Relaxed structures from a DFT study of a free-standing (110) film of 10 cation layers cut from zinc blende (F-43m) AlN; indexed on a 4.4 × 4.4 × 4.4 Å cell, 2×2 cell, with 5 H2O taken up on each face per 54 Å² cell

They can include metastable forms, forms that only their symmetry keeps from distorting, and reference structures, such as a clean host or a free molecule. Many lattices were held, and may come from another functional. Learned potentials proposed many of the starting structures, and made any amorphous part.

A film (40 Al, 20 H, 40 N and 10 O atoms), relaxed in r2SCAN+rVV10:
110
Lattice="6.1694 0 0 0 8.7248 0 0 0 33" pbc="T T F"
H 0.73 3.615 6.986
H 5.274 3.478 7.073
H 2.31 0.586 7.275
H 4.039 5.388 7.484
H 2.386 5.453 7.459
H 5.123 0.539 7.621
H 0.046 2.238 7.636
N 6.14 3.267 7.564
O 6.049 0.561 7.93
H 3.074 1.871 7.914
N 3.19 5.021 7.895
N 3.012 0.86 7.953
O 0.183 5.667 8.241
H 0.625 6.469 8.528
H 4.604 7.07 8.851
Al 0.029 4.282 9.321
Al 3.032 0.004 9.55
Al 3.1 4.344 9.559
Al 6.143 8.697 9.555
N 4.574 7.66 9.692
O 1.586 3.383 9.775
O 4.618 3.392 9.786
O 1.509 7.738 9.77
N 0 1.127 11.051
N 3.088 1.123 11.078
Al 1.548 2.198 11.117
Al 4.628 2.2 11.122
N 0.001 5.416 11.062
N 3.067 5.45 11.099
Al 1.518 6.503 11.121
Al 4.633 6.482 11.138
Al 0 0.01 12.63
Al 3.088 0.006 12.633
Al 0 4.363 12.622
N 1.541 7.642 12.638
N 4.631 7.64 12.643
N 1.539 3.264 12.663
N 4.622 3.272 12.664
Al 3.076 4.36 12.651
N 3.085 1.089 14.184
N 6.167 1.091 14.179
Al 1.542 2.18 14.196
Al 4.625 2.183 14.197
N 0 5.456 14.178
N 3.084 5.461 14.186
Al 4.63 6.55 14.189
Al 1.54 6.551 14.185
Al 3.085 0.001 15.729
Al 6.168 0.001 15.726
N 1.543 3.274 15.734
N 4.627 3.275 15.736
Al 0 4.367 15.722
Al 3.084 4.367 15.728
N 1.542 7.638 15.729
N 4.627 7.636 15.733
N 0 1.092 17.268
N 3.086 1.093 17.272
Al 1.543 2.182 17.275
Al 4.628 2.183 17.277
N 0.001 5.456 17.266
N 3.084 5.456 17.269
Al 1.542 6.548 17.271
Al 4.627 6.547 17.278
Al 3.087 0.006 18.816
Al 6.167 0.005 18.812
N 1.543 3.269 18.819
N 4.629 3.271 18.824
Al 0.002 4.363 18.805
Al 3.085 4.361 18.806
N 1.543 7.641 18.814
N 4.627 7.636 18.823
N 3.088 5.445 20.338
N 0.005 5.452 20.337
Al 1.551 6.541 20.35
N 3.086 1.096 20.364
N 6.165 1.095 20.359
Al 1.54 2.185 20.369
Al 4.627 2.189 20.372
Al 4.627 6.544 20.379
N 1.539 3.303 21.923
Al 3.079 4.378 21.884
Al 6.168 4.381 21.879
N 1.56 7.63 21.902
N 4.625 7.596 21.939
Al 3.108 8.683 21.882
Al 6.163 8.661 21.864
N 4.626 3.307 21.95
O 3.118 1.194 23.232
O 0.008 5.572 23.215
O 3.041 5.563 23.226
N 0.053 1.115 23.31
Al 4.653 2.153 23.446
Al 1.527 6.524 23.443
Al 1.595 2.186 23.452
Al 4.597 6.461 23.681
H 0.023 0.526 24.151
H 4.004 8.649 24.474
O 4.444 7.846 24.762
N 1.616 3.042 25.048
O 4.748 2.741 25.072
H 1.55 4.052 25.088
N 1.438 7.2 25.107
H 5.674 2.718 25.38
H 4.581 4.417 25.366
N 4.654 5.446 25.438
H 0.589 7.567 25.518
H 2.242 7.633 25.542
H 2.32 2.77 25.725
H 5.518 5.66 25.931
H 3.893 5.793 26.014

A film (40 Al, 20 H, 40 N and 10 O atoms), relaxed in r2SCAN+rVV10:
110
Lattice="6.1694 0 0 0 8.7248 0 0 0 33.3" pbc="T T F"
H 2.338 7.969 7.016
H 3.964 7.839 7.085
H 0.774 4.949 7.299
H 5.217 1.021 7.507
H 0.701 1.09 7.485
H 4.129 4.897 7.645
N 3.105 7.624 7.585
H 3.034 6.594 7.659
N 6.066 0.656 7.919
H 0.003 6.231 7.937
O 3.203 4.92 7.953
N 0.07 5.22 7.977
O 2.904 1.299 8.259
H 2.465 2.103 8.546
H 4.648 2.705 8.875
Al 3.054 8.64 9.342
Al 3.108 4.331 9.579
Al 0.05 4.364 9.573
Al 6.153 8.702 9.583
N 4.678 3.294 9.715
O 1.574 3.372 9.793
O 1.498 7.742 9.8
O 4.634 7.75 9.809
N 3.082 1.049 11.085
N 0.017 1.084 11.123
Al 1.565 2.137 11.143
N 3.083 5.485 11.075
N 6.165 5.482 11.102
Al 1.536 6.556 11.142
Al 4.625 6.559 11.146
Al 4.62 2.115 11.161
Al 3.084 8.722 12.646
N 1.544 3.275 12.661
N 4.622 3.273 12.667
Al 3.084 4.368 12.654
Al 6.166 4.363 12.656
N 1.544 7.623 12.689
N 4.631 7.631 12.688
Al 0.008 8.72 12.676
N 0.001 1.095 14.212
N 3.084 1.09 14.202
Al 1.545 2.185 14.209
Al 4.624 2.184 14.215
N 0 5.447 14.207
N 3.087 5.45 14.203
Al 1.543 6.539 14.222
Al 4.629 6.542 14.221
Al 3.085 0.001 15.746
Al 0.001 0.002 15.756
N 1.544 3.272 15.754
N 4.628 3.27 15.76
Al 0 4.359 15.752
Al 3.086 4.361 15.751
N 1.543 7.633 15.759
N 4.628 7.635 15.759
N 0.002 1.09 17.299
N 3.085 1.09 17.29
Al 1.544 2.181 17.297
Al 4.628 2.18 17.305
N 0 5.452 17.293
N 3.086 5.452 17.293
Al 1.543 6.543 17.301
Al 4.629 6.544 17.3
Al 0.002 0.004 18.843
Al 3.086 0.003 18.832
N 1.543 3.271 18.84
Al 3.089 4.358 18.834
Al 6.168 4.36 18.834
N 1.544 7.634 18.846
N 4.629 7.637 18.843
N 4.629 3.265 18.852
N 0.003 1.091 20.39
N 3.084 1.09 20.366
Al 1.546 2.183 20.386
Al 4.626 2.185 20.421
N 3.09 5.445 20.374
N 0 5.452 20.374
Al 1.548 6.539 20.385
Al 4.626 6.543 20.38
Al 3.089 0.013 21.908
N 1.544 3.292 21.937
Al 3.109 4.319 21.902
Al 6.154 4.314 21.888
N 1.552 7.64 21.946
N 4.621 7.642 21.946
Al 0.003 8.719 21.92
N 4.632 3.251 21.985
O 3.077 1.218 23.228
O 0.004 5.535 23.23
O 3.082 5.551 23.231
N 0.047 1.121 23.421
Al 1.546 6.49 23.439
Al 4.617 6.488 23.439
Al 1.584 2.206 23.493
Al 4.622 2.125 23.773
H 0.129 0.487 24.224
H 5.304 4.292 24.529
O 4.832 3.515 24.83
O 4.723 7.189 25.005
N 1.43 7.343 25.045
N 1.773 2.969 25.12
H 1.981 8.191 25.137
H 2.557 3.571 25.349
H 5.663 7.292 25.266
H 4.237 0.154 25.522
N 4.254 1.18 25.572
H 0.938 3.299 25.59
H 3.336 1.538 25.85
H 1.673 6.781 25.856
H 4.914 1.472 26.284

A film (40 Al, 20 H, 40 N and 10 O atoms), relaxed in r2SCAN+rVV10:
110
Lattice="6.1694 0 0 0 8.7248 0 0 0 33.1" pbc="T T F"
H 3.651 3.521 6.993
H 2.03 3.459 7.245
H 3.078 5.685 7.313
H 5.468 0.537 7.357
H 2.033 0.518 7.741
N 2.935 3.235 7.654
H 2.998 2.206 7.758
H 5.476 5.363 7.835
O 2.969 0.536 8.027
H 6.078 1.875 8.038
N 6.13 0.863 8.054
O 0.174 5.018 8.122
N 3.484 5.69 8.239
H 3.748 6.637 8.451
H 1.505 7.048 8.948
Al 3.117 4.294 9.388
Al 6.128 0.009 9.659
Al 0.013 4.321 9.689
Al 3.063 8.681 9.66
N 1.488 7.647 9.785
O 1.536 3.385 9.894
O 4.662 3.359 9.863
O 4.612 7.763 9.9
N 3.091 5.415 11.142
N 0.008 1.125 11.184
N 3.082 1.116 11.155
Al 1.548 2.197 11.228
Al 4.627 2.188 11.218
N 6.151 5.445 11.203
Al 1.55 6.476 11.232
Al 4.606 6.506 11.218
Al 0.003 0 12.734
Al 3.085 0.002 12.732
Al 3.088 4.364 12.712
N 1.546 7.632 12.74
N 4.626 7.636 12.744
N 1.541 3.272 12.767
N 4.624 3.261 12.761
Al 6.162 4.356 12.756
N 0.001 1.086 14.284
N 3.083 1.087 14.28
Al 1.542 2.181 14.297
Al 4.626 2.177 14.296
N 0 5.457 14.288
N 3.086 5.452 14.273
Al 1.545 6.546 14.287
Al 4.625 6.547 14.289
N 1.542 3.272 15.836
N 4.628 3.271 15.835
Al 0 4.364 15.83
Al 3.085 4.364 15.819
N 1.543 7.634 15.83
N 4.627 7.634 15.833
Al 0 8.722 15.828
Al 3.085 8.723 15.828
N 0 1.09 17.37
N 3.086 1.091 17.37
Al 1.543 2.179 17.375
Al 4.628 2.18 17.376
N 0 5.454 17.369
N 3.085 5.452 17.365
Al 1.543 6.545 17.372
Al 4.627 6.545 17.378
Al 3.087 0.004 18.916
Al 6.167 0.003 18.913
N 1.543 3.267 18.919
N 4.629 3.269 18.923
Al 0.002 4.361 18.907
Al 3.085 4.358 18.903
N 1.543 7.639 18.915
N 4.626 7.634 18.923
N 3.087 5.442 20.437
N 0.004 5.45 20.438
Al 1.551 6.538 20.45
N 3.086 1.095 20.464
N 6.165 1.093 20.459
Al 1.539 2.183 20.469
Al 4.626 2.188 20.472
Al 4.627 6.542 20.479
N 1.538 3.301 22.024
Al 3.078 4.375 21.983
Al 6.168 4.378 21.98
N 1.56 7.628 22.002
N 4.625 7.594 22.039
Al 3.108 8.681 21.981
Al 6.163 8.66 21.964
N 4.626 3.305 22.051
O 3.118 1.192 23.332
O 0.007 5.57 23.316
O 3.04 5.562 23.324
N 0.053 1.114 23.411
Al 4.653 2.151 23.547
Al 1.527 6.522 23.543
Al 1.595 2.184 23.552
Al 4.596 6.459 23.781
H 0.023 0.524 24.251
H 4.003 8.647 24.574
O 4.444 7.845 24.861
N 1.617 3.041 25.148
O 4.747 2.739 25.173
H 1.548 4.051 25.188
N 1.438 7.198 25.207
H 5.673 2.716 25.482
H 4.577 4.414 25.466
N 4.646 5.444 25.538
H 0.589 7.564 25.619
H 2.242 7.633 25.641
H 2.322 2.771 25.825
H 5.505 5.661 26.039
H 3.878 5.788 26.107
